Relaxed structures: amorphous P0.8Ga0.2O2.3 on GaN

The learned potential PET-MAD made the insulator by melting and quenching. DFT then relaxed each cell, the stacks only partly.

A periodic stack with two interfaces, and hydrogen caps where the channel is cut (Ga127H18N120O92P29), relaxed in r2SCAN:
386
Lattice="9.5674 5.5237 0 -9.5674 5.5237 0 0 0 50.8875" pbc="T T T"
Ga 6.358 5.484 0.034
Ga -3.194 5.554 0.014
Ga 4.787 8.256 0.034
Ga -1.599 8.26 0.053
Ga 1.597 8.27 0.117
Ga -4.791 8.27 0.158
N -0.01 1.869 0.54
N -1.584 4.602 0.542
N -4.782 4.598 0.59
N 1.592 4.596 0.634
N -1.567 10.131 0.587
N 4.739 4.608 0.658
N -6.39 7.324 0.667
N 6.385 7.334 0.655
N -0.02 7.357 0.687
N 3.216 7.36 0.683
N 1.601 10.114 0.676
N -3.178 7.355 0.757
Ga -0.002 1.851 2.548
Ga -3.186 1.839 2.597
Ga -7.971 4.603 2.606
Ga -4.787 4.607 2.572
Ga -1.588 4.605 2.552
Ga 1.596 4.604 2.575
Ga 4.77 4.611 2.603
Ga -6.385 7.356 2.603
Ga -3.184 7.361 2.649
Ga -0.006 7.36 2.612
Ga 3.196 7.36 2.609
Ga -1.587 10.128 2.575
N 0 0 3.237
N -4.784 2.762 3.237
N -1.595 2.762 3.237
N 1.595 2.762 3.237
N 4.784 2.762 3.237
N -6.378 5.524 3.237
N -3.189 5.524 3.237
N 0 5.524 3.237
N 3.189 5.524 3.237
N 6.378 5.524 3.237
N -1.595 8.286 3.237
N 1.595 8.286 3.237
Ga 0 0 5.194
Ga -4.784 2.762 5.194
Ga -1.595 2.762 5.194
Ga 1.595 2.762 5.194
Ga 4.784 2.762 5.194
Ga -6.378 5.524 5.194
Ga -3.189 5.524 5.194
Ga 0 5.524 5.194
Ga 3.189 5.524 5.194
Ga 6.378 5.524 5.194
Ga -1.595 8.286 5.194
Ga 1.595 8.286 5.194
N -3.189 1.841 5.835
N 0 1.841 5.835
N 3.189 1.841 5.835
N -7.973 4.603 5.835
N -4.784 4.603 5.835
N -1.595 4.603 5.835
N 1.595 4.603 5.835
N 4.784 4.603 5.835
N 7.973 4.603 5.835
N -3.189 7.365 5.835
N 0 7.365 5.835
N 3.189 7.365 5.835
Ga -3.189 1.841 7.792
Ga 0 1.841 7.792
Ga 3.189 1.841 7.792
Ga -7.973 4.603 7.792
Ga -4.784 4.603 7.792
Ga -1.595 4.603 7.792
Ga 1.595 4.603 7.792
Ga 4.784 4.603 7.792
Ga 7.973 4.603 7.792
Ga -3.189 7.365 7.792
Ga 0 7.365 7.792
Ga 3.189 7.365 7.792
N 0 0 8.432
N -4.784 2.762 8.432
N -1.595 2.762 8.432
N 1.595 2.762 8.432
N 4.784 2.762 8.432
N -6.378 5.524 8.432
N -3.189 5.524 8.432
N 0 5.524 8.432
N 3.189 5.524 8.432
N 6.378 5.524 8.432
N -1.595 8.286 8.432
N 1.595 8.286 8.432
Ga 0 0 10.389
Ga -4.784 2.762 10.389
Ga -1.595 2.762 10.389
Ga 1.595 2.762 10.389
Ga 4.784 2.762 10.389
Ga -6.378 5.524 10.389
Ga -3.189 5.524 10.389
Ga 0 5.524 10.389
Ga 3.189 5.524 10.389
Ga 6.378 5.524 10.389
Ga -1.595 8.286 10.389
Ga 1.595 8.286 10.389
N -3.189 1.841 11.029
N 0 1.841 11.029
N 3.189 1.841 11.029
N -7.973 4.603 11.029
N -4.784 4.603 11.029
N -1.595 4.603 11.029
N 1.595 4.603 11.029
N 4.784 4.603 11.029
N 7.973 4.603 11.029
N -3.189 7.365 11.029
N 0 7.365 11.029
N 3.189 7.365 11.029
H -3.189 1.841 12.049
H 0 1.841 12.049
H 3.189 1.841 12.049
H -7.973 4.603 12.049
H -1.595 4.603 12.049
H 4.784 4.603 12.049
H -3.189 7.365 12.049
H 0 7.365 12.049
H 3.189 7.365 12.049
H -3.189 1.841 16.009
H 0 1.841 16.009
H 3.189 1.841 16.009
H -7.973 4.603 16.009
H -1.595 4.603 16.009
H 4.784 4.603 16.009
H -3.189 7.365 16.009
H 0 7.365 16.009
H 3.189 7.365 16.009
N -3.189 1.841 17.029
N 0 1.841 17.029
N 3.189 1.841 17.029
N -7.973 4.603 17.029
N -4.784 4.603 17.029
N -1.595 4.603 17.029
N 1.595 4.603 17.029
N 4.784 4.603 17.029
N 7.973 4.603 17.029
N -3.189 7.365 17.029
N 0 7.365 17.029
N 3.189 7.365 17.029
Ga 0 0 17.669
Ga -4.784 2.762 17.669
Ga -1.595 2.762 17.669
Ga 1.595 2.762 17.669
Ga 4.784 2.762 17.669
Ga -6.378 5.524 17.669
Ga -3.189 5.524 17.669
Ga 0 5.524 17.669
Ga 3.189 5.524 17.669
Ga 6.378 5.524 17.669
Ga -1.595 8.286 17.669
Ga 1.595 8.286 17.669
N 0 0 19.626
N -4.784 2.762 19.626
N -1.595 2.762 19.626
N 1.595 2.762 19.626
N 4.784 2.762 19.626
N -6.378 5.524 19.626
N -3.189 5.524 19.626
N 0 5.524 19.626
N 3.189 5.524 19.626
N 6.378 5.524 19.626
N -1.595 8.286 19.626
N 1.595 8.286 19.626
Ga -3.189 1.841 20.266
Ga 0 1.841 20.266
Ga 3.189 1.841 20.266
Ga -7.973 4.603 20.266
Ga -4.784 4.603 20.266
Ga -1.595 4.603 20.266
Ga 1.595 4.603 20.266
Ga 4.784 4.603 20.266
Ga 7.973 4.603 20.266
Ga -3.189 7.365 20.266
Ga 0 7.365 20.266
Ga 3.189 7.365 20.266
N -3.189 1.841 22.223
N 0 1.841 22.223
N 3.189 1.841 22.223
N -7.973 4.603 22.223
N -4.784 4.603 22.223
N -1.595 4.603 22.223
N 1.595 4.603 22.223
N 4.784 4.603 22.223
N 7.973 4.603 22.223
N -3.189 7.365 22.223
N 0 7.365 22.223
N 3.189 7.365 22.223
Ga 0 0 22.863
Ga -4.784 2.762 22.863
Ga -1.595 2.762 22.863
Ga 1.595 2.762 22.863
Ga 4.784 2.762 22.863
Ga -6.378 5.524 22.863
Ga -3.189 5.524 22.863
Ga 0 5.524 22.863
Ga 3.189 5.524 22.863
Ga 6.378 5.524 22.863
Ga -1.595 8.286 22.863
Ga 1.595 8.286 22.863
N 0 0 24.82
N -4.784 2.762 24.82
N -1.595 2.762 24.82
N 1.595 2.762 24.82
N 4.784 2.762 24.82
N -6.378 5.524 24.82
N -3.189 5.524 24.82
N 0 5.524 24.82
N 3.189 5.524 24.82
N 6.378 5.524 24.82
N -1.595 8.286 24.82
N 1.595 8.286 24.82
Ga -0.003 1.845 25.412
Ga 4.791 4.606 25.433
Ga -3.191 7.374 25.443
Ga 3.187 1.841 25.462
Ga -7.969 4.603 25.468
Ga -4.781 4.605 25.457
Ga -1.576 4.598 25.487
Ga 1.59 4.596 25.482
Ga 7.957 4.606 25.457
Ga -0.004 7.363 25.463
Ga 3.196 7.37 25.487
Ga 6.378 7.361 25.517
N -0.011 1.831 27.293
N 4.795 4.61 27.336
N -7.955 4.599 27.442
N -4.754 4.626 27.404
N 7.926 4.604 27.397
N -6.377 7.354 27.416
N -3.196 7.387 27.384
N -0.013 7.37 27.411
N -1.533 4.596 27.467
N 1.594 4.576 27.454
N 3.211 7.384 27.478
N 6.372 7.366 27.539
Ga 9.54 5.522 27.934
Ga 1.565 2.704 28.039
Ga 4.774 2.776 27.986
Ga -3.143 5.544 27.973
Ga 3.208 5.5 27.998
Ga -1.611 8.296 28.012
Ga -1.539 2.737 28.082
Ga -4.769 2.82 28.13
Ga -6.36 5.535 28.055
Ga 6.347 5.489 28.141
Ga 0.05 5.554 28.137
Ga 1.577 8.284 28.052
O -0.287 0.173 29.724
O -2.766 5.893 29.723
O 1.329 2.099 29.754
O 4.653 3.043 29.815
O 3.45 5.295 29.81
O -1.55 8.54 29.839
O -1.153 2.539 29.879
O -6.09 5.434 29.906
O 0.539 5.897 29.926
O 1.519 8.202 29.901
O -4.68 3.337 29.981
O 5.934 5.208 29.98
P -0.011 1.585 30.335
P 4.624 4.48 30.383
P -5.282 4.489 30.784
P 1.054 7.038 30.801
P -2.704 5.762 31.251
P -1.512 8.339 31.336
O -4.226 5.316 31.597
O -2.67 7.339 31.737
O -0.169 7.579 31.678
O 0.054 1.368 31.815
O 1.981 3.699 31.76
O 2.103 6.711 31.818
O -6.181 3.868 31.881
O 4.463 4.372 31.923
O -1.662 4.984 31.864
O -1.591 9.592 32.145
P 3.039 3.857 32.74
O 1.119 10.066 32.672
Ga 9.095 5.477 32.865
P -7.063 4.274 33.189
O 3.569 2.514 33.377
O -1.549 2.592 33.459
Ga 3.002 6.754 33.475
O -6.355 5.529 33.692
O 2.909 4.934 33.822
O 4.753 6.934 33.85
O 2.514 8.527 34.013
O -4.135 3.814 34.358
O 8.555 5.877 34.506
P -6.308 6.973 34.592
P -1.441 1.873 34.729
P -4.181 2.443 34.835
O 1.813 1.606 34.973
O -2.918 1.701 35.382
O -5.191 6.91 35.499
O -0.668 2.44 35.899
O 4.492 7.856 36.174
Ga 1.001 2.272 36.606
O 1.862 3.76 36.918
O 2.808 6.486 37.279
P 3.931 7.418 37.536
O 0.003 6.951 37.677
O 0.861 0.884 37.78
O -4.02 4.638 37.852
O -6.399 5.667 38.113
Ga 2.322 4.839 38.206
O 3.431 8.752 38.201
P -5.336 4.627 38.445
O 5.028 6.862 38.474
O 4.019 4.567 38.897
P -7.795 6.131 38.988
P 0.105 6.582 39.089
P 4.996 5.536 39.531
O 1.288 5.647 39.477
O -1.192 5.673 39.502
O -8.249 4.807 39.612
O 2.151 1.722 39.85
O 6.362 5.179 39.822
O -5.323 4.724 40.073
O 0.025 7.7 40.141
O -0.795 3.289 40.46
P -1.315 4.622 40.635
O -2.939 4.671 40.76
O 4.181 6.128 40.783
Ga 1.085 8.994 40.811
O 2.723 8.127 40.987
P -4.342 4.314 41.198
O -4.405 2.79 41.391
P 3.817 7.354 41.7
O -2.425 7.405 41.922
O -0.893 5.321 41.991
O -4.754 5.089 42.435
O 0.487 9.525 42.437
P -1.517 6.622 42.742
O 3.737 7.046 43.115
O -0.176 7.242 43.267
P 0.135 8.788 43.741
Ga -3.828 5.338 43.999
O -2.172 5.984 44.021
O 1.513 8.567 44.459
O -3.729 3.465 44.612
O -0.933 9.318 44.583
O -4.484 8.296 44.952
O -4.818 5.334 45.646
P -4.525 3.831 45.842
Ga 2.021 8.417 46.138
O 3.877 8.5 46.274
P 5.056 3.022 46.369
O 1.43 3.765 46.847
O 5.363 4.505 46.885
O 1.608 6.853 47.05
O 3.732 2.673 47.133
O -3.489 3.73 47.122
O -3.409 7.608 47.132
O 1.532 9.883 47.168
O 1.748 1.26 47.266
O 6.179 6.831 47.254
O 7.862 4.887 47.396
P 2.192 2.772 47.568
P 6.508 5.296 47.681
P -7.899 5.474 48.145
P -3.385 2.587 48.164
P 1.597 6.612 48.542
P -3.229 7.401 48.67
O -2.086 2.717 48.959
O -6.614 5.392 49.013
O 0.35 5.819 49.028
O 2.863 5.853 49.038
O 2.224 2.856 49.111
O 6.015 5.315 49.141
O -9.117 5.643 49.066
O -3.249 5.911 49.05
O -1.904 8.028 49.116
O 4.961 8.149 49.073
O 1.58 8.021 49.206
O -4.439 8.122 49.266
Ga -1.646 2.749 50.817
Ga 1.638 2.772 50.849
Ga 0.03 5.547 50.835
Ga 3.169 5.537 50.842
Ga -9.519 5.519 50.855
Ga -6.398 5.504 50.853

A periodic stack with two interfaces, and hydrogen caps where the channel is cut (Ga127H18N120O92P29), relaxed in r2SCAN:
386
Lattice="9.5674 5.5237 0 -9.5674 5.5237 0 0 0 51.1176" pbc="T T T"
Ga 0.004 0.015 0
Ga -4.76 2.756 0.033
Ga -1.625 2.787 0.05
Ga 1.573 2.795 0.078
Ga 0.007 5.543 0.068
Ga 4.802 2.774 0.219
N 4.789 4.641 0.545
N -0.011 1.852 0.634
N 7.954 4.638 0.639
N -1.634 4.662 0.6
N -6.369 7.353 0.586
N -3.142 7.409 0.598
N -0.005 7.386 0.644
N 3.166 7.369 0.568
N -3.191 1.854 0.748
N -7.955 4.631 0.659
N -4.771 4.601 0.666
N 1.596 4.62 0.741
Ga -3.19 1.842 2.631
Ga -0.009 1.836 2.591
Ga -7.97 4.605 2.587
Ga -4.779 4.6 2.592
Ga -1.604 4.612 2.573
Ga 1.595 4.611 2.634
Ga 4.787 4.63 2.579
Ga 7.968 4.609 2.575
Ga -6.388 7.352 2.601
Ga -3.162 7.363 2.593
Ga 0.001 7.371 2.583
Ga 3.181 7.369 2.555
N 0 0 3.237
N -4.784 2.762 3.237
N -1.595 2.762 3.237
N 1.595 2.762 3.237
N 4.784 2.762 3.237
N -6.378 5.524 3.237
N -3.189 5.524 3.237
N 0 5.524 3.237
N 3.189 5.524 3.237
N 6.378 5.524 3.237
N -1.595 8.286 3.237
N 1.595 8.286 3.237
Ga 0 0 5.194
Ga -4.784 2.762 5.194
Ga -1.595 2.762 5.194
Ga 1.595 2.762 5.194
Ga 4.784 2.762 5.194
Ga -6.378 5.524 5.194
Ga -3.189 5.524 5.194
Ga 0 5.524 5.194
Ga 3.189 5.524 5.194
Ga 6.378 5.524 5.194
Ga -1.595 8.286 5.194
Ga 1.595 8.286 5.194
N -3.189 1.841 5.835
N 0 1.841 5.835
N 3.189 1.841 5.835
N -7.973 4.603 5.835
N -4.784 4.603 5.835
N -1.595 4.603 5.835
N 1.595 4.603 5.835
N 4.784 4.603 5.835
N 7.973 4.603 5.835
N -3.189 7.365 5.835
N 0 7.365 5.835
N 3.189 7.365 5.835
Ga -3.189 1.841 7.791
Ga 0 1.841 7.791
Ga 3.189 1.841 7.791
Ga -7.973 4.603 7.791
Ga -4.784 4.603 7.791
Ga -1.595 4.603 7.791
Ga 1.595 4.603 7.791
Ga 4.784 4.603 7.791
Ga 7.973 4.603 7.791
Ga -3.189 7.365 7.791
Ga 0 7.365 7.791
Ga 3.189 7.365 7.791
N 0 0 8.432
N -4.784 2.762 8.432
N -1.595 2.762 8.432
N 1.595 2.762 8.432
N 4.784 2.762 8.432
N -6.378 5.524 8.432
N -3.189 5.524 8.432
N 0 5.524 8.432
N 3.189 5.524 8.432
N 6.378 5.524 8.432
N -1.595 8.286 8.432
N 1.595 8.286 8.432
Ga 0 0 10.389
Ga -4.784 2.762 10.389
Ga -1.595 2.762 10.389
Ga 1.595 2.762 10.389
Ga 4.784 2.762 10.389
Ga -6.378 5.524 10.389
Ga -3.189 5.524 10.389
Ga 0 5.524 10.389
Ga 3.189 5.524 10.389
Ga 6.378 5.524 10.389
Ga -1.595 8.286 10.389
Ga 1.595 8.286 10.389
N -3.189 1.841 11.029
N 0 1.841 11.029
N 3.189 1.841 11.029
N -7.973 4.603 11.029
N -4.784 4.603 11.029
N -1.595 4.603 11.029
N 1.595 4.603 11.029
N 4.784 4.603 11.029
N 7.973 4.603 11.029
N -3.189 7.365 11.029
N 0 7.365 11.029
N 3.189 7.365 11.029
H -3.189 1.841 12.049
H 0 1.841 12.049
H 3.189 1.841 12.049
H -7.973 4.603 12.049
H -1.595 4.603 12.049
H 4.784 4.603 12.049
H -3.189 7.365 12.049
H 0 7.365 12.049
H 3.189 7.365 12.049
H -3.189 1.841 16.009
H 0 1.841 16.009
H 3.189 1.841 16.009
H -7.973 4.603 16.009
H -1.595 4.603 16.009
H 4.784 4.603 16.009
H -3.189 7.365 16.009
H 0 7.365 16.009
H 3.189 7.365 16.009
N -3.189 1.841 17.029
N 0 1.841 17.029
N 3.189 1.841 17.029
N -7.973 4.603 17.029
N -4.784 4.603 17.029
N -1.595 4.603 17.029
N 1.595 4.603 17.029
N 4.784 4.603 17.029
N 7.973 4.603 17.029
N -3.189 7.365 17.029
N 0 7.365 17.029
N 3.189 7.365 17.029
Ga 0 0 17.669
Ga -4.784 2.762 17.669
Ga -1.595 2.762 17.669
Ga 1.595 2.762 17.669
Ga 4.784 2.762 17.669
Ga -6.378 5.524 17.669
Ga -3.189 5.524 17.669
Ga 0 5.524 17.669
Ga 3.189 5.524 17.669
Ga 6.378 5.524 17.669
Ga -1.595 8.286 17.669
Ga 1.595 8.286 17.669
N 0 0 19.626
N -4.784 2.762 19.626
N -1.595 2.762 19.626
N 1.595 2.762 19.626
N 4.784 2.762 19.626
N -6.378 5.524 19.626
N -3.189 5.524 19.626
N 0 5.524 19.626
N 3.189 5.524 19.626
N 6.378 5.524 19.626
N -1.595 8.286 19.626
N 1.595 8.286 19.626
Ga -3.189 1.841 20.266
Ga 0 1.841 20.266
Ga 3.189 1.841 20.266
Ga -7.973 4.603 20.266
Ga -4.784 4.603 20.266
Ga -1.595 4.603 20.266
Ga 1.595 4.603 20.266
Ga 4.784 4.603 20.266
Ga 7.973 4.603 20.266
Ga -3.189 7.365 20.266
Ga 0 7.365 20.266
Ga 3.189 7.365 20.266
N -3.189 1.841 22.223
N 0 1.841 22.223
N 3.189 1.841 22.223
N -7.973 4.603 22.223
N -4.784 4.603 22.223
N -1.595 4.603 22.223
N 1.595 4.603 22.223
N 4.784 4.603 22.223
N 7.973 4.603 22.223
N -3.189 7.365 22.223
N 0 7.365 22.223
N 3.189 7.365 22.223
Ga 0 0 22.863
Ga -4.784 2.762 22.863
Ga -1.595 2.762 22.863
Ga 1.595 2.762 22.863
Ga 4.784 2.762 22.863
Ga -6.378 5.524 22.863
Ga -3.189 5.524 22.863
Ga 0 5.524 22.863
Ga 3.189 5.524 22.863
Ga 6.378 5.524 22.863
Ga -1.595 8.286 22.863
Ga 1.595 8.286 22.863
N 0 0 24.82
N -4.784 2.762 24.82
N -1.595 2.762 24.82
N 1.595 2.762 24.82
N 4.784 2.762 24.82
N -6.378 5.524 24.82
N -3.189 5.524 24.82
N 0 5.524 24.82
N 3.189 5.524 24.82
N 6.378 5.524 24.82
N -1.595 8.286 24.82
N 1.595 8.286 24.82
Ga -3.193 1.844 25.418
Ga -4.778 4.598 25.44
Ga -3.201 7.364 25.449
Ga 0.008 1.837 25.49
Ga -7.967 4.599 25.482
Ga -1.591 4.605 25.468
Ga 1.59 4.596 25.475
Ga 4.765 4.609 25.495
Ga -6.378 7.353 25.465
Ga 0.011 7.362 25.468
Ga 3.184 7.368 25.498
Ga -1.588 10.129 25.471
N 6.378 7.346 27.311
N 1.566 4.546 27.415
N -4.737 4.564 27.355
N -1.579 4.597 27.42
N -6.369 7.308 27.396
N -3.228 7.363 27.391
N 0.015 7.352 27.416
N 1.608 10.113 27.419
N 0.019 1.814 27.483
N 4.724 4.617 27.482
N 3.171 7.38 27.467
N -1.581 10.109 27.457
Ga -1.611 2.741 27.98
Ga 4.747 2.747 28.048
Ga -4.77 2.753 28.02
Ga -3.209 5.5 28.001
Ga 6.362 5.524 27.977
Ga -1.608 8.253 27.973
Ga 1.644 2.718 28.074
Ga -6.328 5.466 28.074
Ga 0.035 5.519 28.077
Ga 1.583 8.289 28.126
Ga 0.038 11.018 28.103
Ga 3.091 5.545 28.181
O -5.911 4.992 29.739
O -1.897 2.541 29.8
O 6.465 5.815 29.799
O 2.221 5.858 29.75
O -1.783 7.909 29.814
O 5.132 7.972 29.821
O 1.99 2.658 29.912
O 4.533 2.762 29.885
O -2.995 5.693 29.883
O -0.475 5.737 29.909
O 1.164 8.538 29.943
O -9.262 5.383 29.967
P -1.754 6.468 30.295
P 6.432 7.285 30.292
P 3.278 2.729 30.791
P 0.822 9.738 30.821
Ga 1.886 5.231 31.401
Ga -5.987 5.304 31.482
O 3.219 3.995 31.642
O -0.429 9.239 31.694
O -7.674 4.566 31.831
O -6.195 7.096 31.774
O 6.454 7.276 31.798
O -1.751 6.547 31.879
O 0.344 4.455 32.249
O -4.516 4.895 32.61
O 2.132 6.555 32.725
O 7.028 4.506 32.799
Ga 6.184 6.072 33.13
P -1.06 9.701 33.088
P -1.735 6.783 33.404
O 4.399 5.863 33.469
O -1.224 8.179 33.745
P 0.118 4.411 33.76
P 3.206 6.734 33.773
O -3.174 6.621 33.9
O -0.253 10.614 33.854
O -1.038 3.304 34.028
O -0.791 5.782 34.047
O 3.503 8.295 33.988
P -4.243 5.328 34.053
O -3.103 1.893 34.292
O -3.175 4.32 34.721
O 1.226 4.33 34.679
P -2.332 3.015 34.88
O -5.321 5.691 34.938
O 2.725 6.628 35.281
P 2.867 8.266 35.552
O 1.629 8.967 35.768
O 7.64 5.574 36.13
O -2.051 2.656 36.334
O 4.108 8.552 36.44
O -1.339 5.327 36.812
O 5.522 6.63 36.931
P 7.107 6.586 37.023
P 4.526 7.604 37.767
P -1.218 5.036 38.228
O 3.321 6.895 38.166
O -2.067 1.194 38.459
O -4.179 2.945 38.641
O -1.586 3.754 38.88
O 0.272 5.427 38.924
O -1.807 6.301 39.215
Ga -2.571 2.413 39.876
P -0.432 6.375 39.956
O 1.272 1.767 40.056
O 0.181 7.72 40.157
O 3.131 7.898 40.722
O -1.177 1.501 40.914
O 5.596 7.316 41.03
P 0.277 1.873 41.1
O -2.303 3.87 41.436
O -0.542 5.722 41.366
Ga 1.468 8.179 41.406
O 0.199 3.401 41.731
P 4.342 7.837 41.654
O 1.03 9.869 41.868
P -1.016 4.32 41.992
O -5.065 3.76 42.181
O 0.794 1.188 42.504
O 2.554 4.798 42.623
O -4.173 6.002 42.762
O 3.984 6.929 42.889
O 1.463 7.107 42.864
P -8.193 5.34 42.964
O -6.659 5.437 43.15
P 2.596 6.112 43.234
P -5.054 4.971 43.264
O -0.99 4.745 43.475
O 0.677 10.601 44.288
O -4.928 4.294 44.598
O 2.619 6.074 44.806
P -1.198 4.383 45.042
O -2.343 3.392 45.075
O 0.217 3.548 45.215
O -5.325 6.925 45.163
O 2.172 8.477 45.23
O 4.38 7.455 45.812
O -1.209 5.571 45.873
P 2.868 7.256 45.899
Ga 1.266 9.869 45.88
Ga -4.011 3.322 45.975
O 2.336 2.604 46.164
P -6.277 6.836 46.244
P 0.856 2.998 46.538
O -7.196 5.654 46.523
O 0.068 2.01 47.245
O 2.311 6.872 47.195
O 0.074 9.42 47.215
O -3.116 2.163 47.291
O 1.229 4.373 47.323
O -4.512 4.629 47.354
O -5.495 6.953 47.7
P -4.952 5.613 48.381
P 0.043 9.337 48.725
P -3.158 2.008 48.764
P 1.465 4.542 48.845
O -1.251 8.615 49.231
O -6.123 5.145 49.285
O 2.808 5.178 49.257
O 6.49 6.045 49.268
O -3.808 6.08 49.331
O 1.259 8.559 49.289
O 0.058 10.775 49.317
O -4.48 2.601 49.362
O -1.963 2.797 49.391
O 1.476 3.095 49.399
O 0.28 5.361 49.374
Ga -3.248 5.556 51.044
Ga -1.543 8.349 51.045
Ga -6.361 5.47 51.083
Ga 3.137 5.524 51.06
Ga 6.418 5.612 51.061
Ga 1.575 8.321 51.074
